Relaxed surfaces of NaTe2 (I4/mcm)

Miller indices refer to the conventional cell with roughly a = 6.3 Å, c = 9.5 Å. A slab's termination, or an adsorbate's site, needn't be the most stable one. Unless it was free, the lattice is the bulk crystal's, which may come from another functional.

A (101) slab (6 Na and 12 Te atoms), relaxed in r2SCAN:
18
Lattice="6.3 0 0 -3.15 5.6874 0 0 0 28.8285" pbc="T T F"
Te 5.352 0.81 7.418
Na 3.476 3.459 7.999
Te 1.952 0.639 8.084
Te 1.205 5.341 9.748
Na 0.199 2.06 10.484
Te -2.174 4.532 10.934
Te 2.144 3.396 12.682
Na 3.116 0.217 13.117
Te -1.019 2.736 13.559
Te 1.019 1.661 15.27
Na 3.184 4.18 15.711
Te 4.156 1 16.146
Te -0.977 5.552 17.895
Na -0.199 2.336 18.344
Te 1.945 4.742 19.08
Te -1.952 3.757 20.744
Na 2.824 0.937 20.829
Te 0.948 3.587 21.41

A (112) slab (10 Na and 20 Te atoms), relaxed in r2SCAN:
30
Lattice="6.5015 0 0 0 8.9096 0 0 0 31.0434" pbc="T T F"
Te 1.64 8.374 7.042
Na 4.779 8.557 7.252
Te 0.647 1.823 8.008
Te 6.107 6.662 9.401
Te 5.416 0.83 10.15
Na 2.013 8.758 10.409
Te 4.867 3.654 10.615
Na 1.673 4.641 10.642
Te 4.227 6.74 11.507
Te 3.095 2.415 12.537
Na 5.067 0.017 13.745
Te 1.992 5.009 13.829
Na 5.231 4.581 13.864
Te 1.793 8.236 13.975
Te 0.598 2.13 15.25
Te 0.195 6.779 15.793
Te 5.501 0.673 17.068
Te 5.303 3.901 17.214
Na 2.064 4.329 17.179
Na 2.228 8.892 17.299
Te 4.2 6.495 18.506
Te 3.068 2.169 19.536
Na 5.622 4.269 20.402
Te 2.427 5.256 20.429
Na 5.282 0.151 20.634
Te 1.879 8.079 20.893
Te 1.188 2.247 21.642
Te 0.146 7.087 23.035
Na 2.515 0.353 23.791
Te 5.655 0.535 24.001

A (100) slab (10 Na and 20 Te atoms), relaxed in r2SCAN:
30
Lattice="6.3 0 0 0 9.4708 0 0 0 30.57" pbc="T T F"
Na 0 7.103 8.041
Te 2.141 4.738 8.459
Te 4.159 9.468 8.459
Te 1.239 0.239 9.026
Te 5.061 4.496 9.026
Na 3.15 2.368 10.432
Na 3.15 7.103 10.369
Te 1.167 4.749 11.178
Te 5.133 9.457 11.178
Te 3.906 4.76 12.495
Te 2.394 9.446 12.495
Na 0 2.368 13.763
Na 0 7.103 13.776
Te 1.915 4.745 14.479
Te 4.385 9.461 14.479
Te 5.065 4.745 16.091
Te 1.235 9.461 16.091
Na 3.15 2.368 16.807
Na 3.15 7.103 16.794
Te 0.756 4.76 18.075
Te 5.544 9.446 18.075
Te 4.317 4.749 19.392
Te 1.983 9.457 19.392
Na 0 2.368 20.138
Na 0 7.103 20.201
Te 4.389 0.239 21.544
Te 1.911 4.496 21.544
Te 5.291 4.738 22.111
Te 1.009 9.468 22.111
Na 3.15 7.103 22.529
